Relaxed structures: P42/mnm RuO2(100) on Fm-3m Al(111)

5 cells of RuO2(100) on 10 of Al(111), with [01-2] along [2-31]; the film is strained by +3.2% and −4.5% in the plane and +0.0% along its normal. The learned potential PET-MAD placed the film on the substrate, for up to three pairs of terminations. DFT then relaxed up to 6 Å on each side of the interface, with the rest of the substrate held and the rest of the film rigid, and the same atoms of each slab alone.

The interface (60 Al, 60 O and 30 Ru atoms), relaxed in r2SCAN+rVV10:
150
Lattice="-1.4063 7.3076 0 -8.4381 -4.8717 0 0 0 40.32" pbc="T T F"
Al -8.44 -1.633 7.104
Al -5.627 -1.633 7.104
Al -7.034 0.803 7.104
Al -4.221 0.803 7.104
Al -1.408 0.803 7.104
Al -8.44 3.239 7.104
Al -5.627 3.239 7.104
Al -2.814 3.239 7.104
Al -4.221 5.675 7.104
Al -1.408 5.675 7.104
Al -8.437 -3.252 9.423
Al -7.03 -0.816 9.423
Al -4.217 -0.816 9.423
Al -8.437 1.62 9.423
Al -5.624 1.62 9.423
Al -2.811 1.62 9.423
Al -7.03 4.056 9.423
Al -4.217 4.056 9.423
Al -1.405 4.056 9.423
Al -2.811 6.492 9.423
Al -7.032 -2.436 11.719
Al -4.219 -2.436 11.719
Al -8.438 0 11.719
Al -5.625 0 11.719
Al -2.813 0 11.719
Al 0 0 11.719
Al -7.032 2.436 11.719
Al -4.219 2.436 11.719
Al -1.406 2.436 11.719
Al -2.813 4.872 11.719
Al -7.032 -4.06 14.016
Al -8.438 -1.624 14.016
Al -5.625 -1.624 14.016
Al -2.813 -1.624 14.016
Al -7.032 0.812 14.016
Al -4.219 0.812 14.016
Al -1.406 0.812 14.016
Al -5.625 3.248 14.016
Al -2.813 3.248 14.016
Al -1.406 5.684 14.016
Al -4.213 -0.833 16.308
Al -8.402 1.597 16.286
Al -2.762 1.662 16.331
Al -7.05 3.995 16.332
Al -4.191 4.115 16.316
Al -8.43 -3.229 16.361
Al -7.04 -0.853 16.375
Al -1.375 -0.779 16.363
Al -5.604 1.631 16.389
Al -1.384 4.093 16.513
Al -5.329 0.082 18.596
Al -4.012 2.718 18.589
Al -4.81 -2.358 18.651
Al -2.031 0.541 18.685
Al -1.293 6.101 18.677
Al -6.636 2.296 18.927
O -3.762 0.672 19.438
O -8.368 2.443 19.35
O -4.637 5.366 19.505
O -6.629 0.641 19.663
Al -8.744 -1.554 19.784
O -1.265 1.793 19.816
Ru -6.322 -1.353 20.493
Al -3.069 4.807 20.537
Al -7.211 -3.602 20.6
Ru -5.284 3.585 20.564
Al -3.789 -0.749 20.822
Ru -0.857 -0.164 20.779
Ru -8.485 0.644 20.752
Ru -3.102 2.183 20.905
O -5.742 -3.151 21.485
O -8.208 -1.17 21.602
O -2.635 0.34 21.737
O -4.854 2.182 21.793
O -1.796 5.514 21.765
O -5.124 -0.425 22.028
O -4.337 5.098 21.952
O -8.226 -3.755 22.122
O -7.421 1.596 22.263
O -2.206 3.038 22.411
Ru -8.878 -2.155 23.242
Ru -5.729 1.207 23.188
Ru -7.988 3.172 23.264
Ru -3.477 -0.693 23.367
Ru -2.697 4.665 23.351
O -7.127 -2.447 24.099
O -6.267 2.842 24.137
O -1.781 -0.989 24.219
O -4.037 0.939 24.182
O -0.969 4.335 24.182
O -6.71 0.186 24.483
O -1.344 1.658 24.539
O -8.94 2.162 24.531
O -4.465 -1.76 24.552
O -3.647 3.609 24.574
Ru -6.165 -1.421 25.465
Ru -0.796 0.055 25.497
Ru -8.402 0.526 25.463
Ru -3.06 1.984 25.481
Ru -5.33 3.919 25.48
O -5.592 -3.037 26.439
O -7.843 -1.088 26.439
O -2.498 0.374 26.439
O -4.748 2.322 26.439
O -1.655 5.732 26.439
O -8.263 -3.762 26.742
O -5.169 -0.352 26.742
O -7.419 1.596 26.742
O -2.075 3.058 26.742
O -4.325 5.007 26.742
Ru -8.835 -2.172 27.709
Ru -3.491 -0.71 27.709
Ru -5.741 1.239 27.709
Ru -7.992 3.187 27.709
Ru -2.647 4.649 27.709
O -7.143 -2.502 28.651
O -4.049 0.908 28.651
O -6.299 2.857 28.651
O -0.955 4.318 28.651
O -3.205 6.267 28.651
O -4.472 -1.767 29.015
O -6.722 0.182 29.015
O -1.378 1.643 29.015
O -8.973 2.13 29.015
O -3.628 3.592 29.015
Ru -6.171 -1.444 29.95
Ru -0.827 0.017 29.95
Ru -8.421 0.504 29.95
Ru -3.077 1.966 29.95
Ru -5.327 3.915 29.95
O -5.615 -3.065 30.918
O -7.865 -1.116 30.918
O -2.521 0.345 30.918
O -4.771 2.294 30.918
O -1.677 5.704 30.918
O -8.318 -3.826 31.31
O -5.224 -0.416 31.31
O -7.474 1.533 31.31
O -2.13 2.994 31.31
O -4.38 4.943 31.31
Ru -8.795 -2.115 32.195
Ru -3.451 -0.653 32.195
Ru -5.701 1.296 32.195
Ru -7.951 3.244 32.195
Ru -2.607 4.706 32.195
O -7.348 -2.723 33.239
O -4.254 0.688 33.239
O -6.504 2.636 33.239
O -1.16 4.098 33.239
O -3.41 6.047 33.239

The strained slab of P42/mnm RuO2(100) alone (60 O and 30 Ru atoms), relaxed in r2SCAN+rVV10:
90
Lattice="-1.4063 7.3076 0 -8.4381 -4.8717 0 0 0 26.88" pbc="T T F"
O -4.651 -1.975 6.868
O -6.906 -0.024 6.869
O -1.547 1.451 6.867
O -9.148 1.936 6.864
O -3.799 3.392 6.865
Ru -6.116 -1.384 7.897
Ru -0.769 0.083 7.898
Ru -8.37 0.571 7.897
Ru -3.016 2.03 7.898
Ru -5.267 3.974 7.897
O -5.655 -3.106 8.759
O -7.904 -1.155 8.76
O -2.561 0.303 8.755
O -4.812 2.25 8.755
O -1.719 5.662 8.758
O -8.296 -3.801 9.197
O -5.205 -0.397 9.2
O -7.456 1.555 9.199
O -2.11 3.018 9.198
O -4.361 4.963 9.2
Ru -8.834 -2.163 10.137
Ru -3.491 -0.705 10.135
Ru -5.742 1.244 10.134
Ru -7.99 3.194 10.137
Ru -2.647 4.656 10.138
O -7.121 -2.473 11.06
O -1.783 -1.017 11.067
O -4.032 0.932 11.064
O -6.279 2.884 11.061
O -0.936 4.344 11.065
O -4.449 -1.747 11.441
O -6.699 0.202 11.441
O -1.352 1.668 11.446
O -8.947 2.153 11.445
O -3.604 3.614 11.445
Ru -6.146 -1.418 12.383
Ru -0.802 0.043 12.382
Ru -8.396 0.53 12.383
Ru -3.052 1.991 12.382
Ru -5.303 3.94 12.383
O -5.588 -3.033 13.335
O -7.838 -1.085 13.335
O -2.494 0.377 13.335
O -4.744 2.325 13.335
O -1.651 5.736 13.335
O -8.259 -3.759 13.638
O -5.165 -0.349 13.638
O -7.415 1.6 13.638
O -2.071 3.061 13.638
O -4.321 5.01 13.638
Ru -8.831 -2.168 14.605
Ru -3.487 -0.707 14.605
Ru -5.737 1.242 14.605
Ru -7.987 3.191 14.605
Ru -2.643 4.652 14.605
O -7.138 -2.499 15.547
O -4.045 0.911 15.547
O -6.295 2.86 15.547
O -0.951 4.321 15.547
O -3.201 6.27 15.547
O -4.468 -1.764 15.911
O -6.718 0.185 15.911
O -1.374 1.646 15.911
O -8.969 2.134 15.911
O -3.624 3.595 15.911
Ru -6.167 -1.441 16.846
Ru -0.823 0.02 16.846
Ru -8.417 0.508 16.846
Ru -3.073 1.969 16.846
Ru -5.323 3.918 16.846
O -5.611 -3.062 17.814
O -7.861 -1.113 17.814
O -2.517 0.349 17.814
O -4.767 2.297 17.814
O -1.673 5.707 17.814
O -8.314 -3.823 18.205
O -5.22 -0.413 18.205
O -7.47 1.536 18.205
O -2.126 2.997 18.205
O -4.376 4.946 18.205
Ru -8.791 -2.111 19.09
Ru -3.446 -0.65 19.09
Ru -5.697 1.299 19.09
Ru -7.947 3.248 19.09
Ru -2.603 4.709 19.09
O -7.343 -2.719 20.135
O -4.25 0.691 20.135
O -6.5 2.64 20.135
O -1.155 4.101 20.135
O -3.406 6.05 20.135
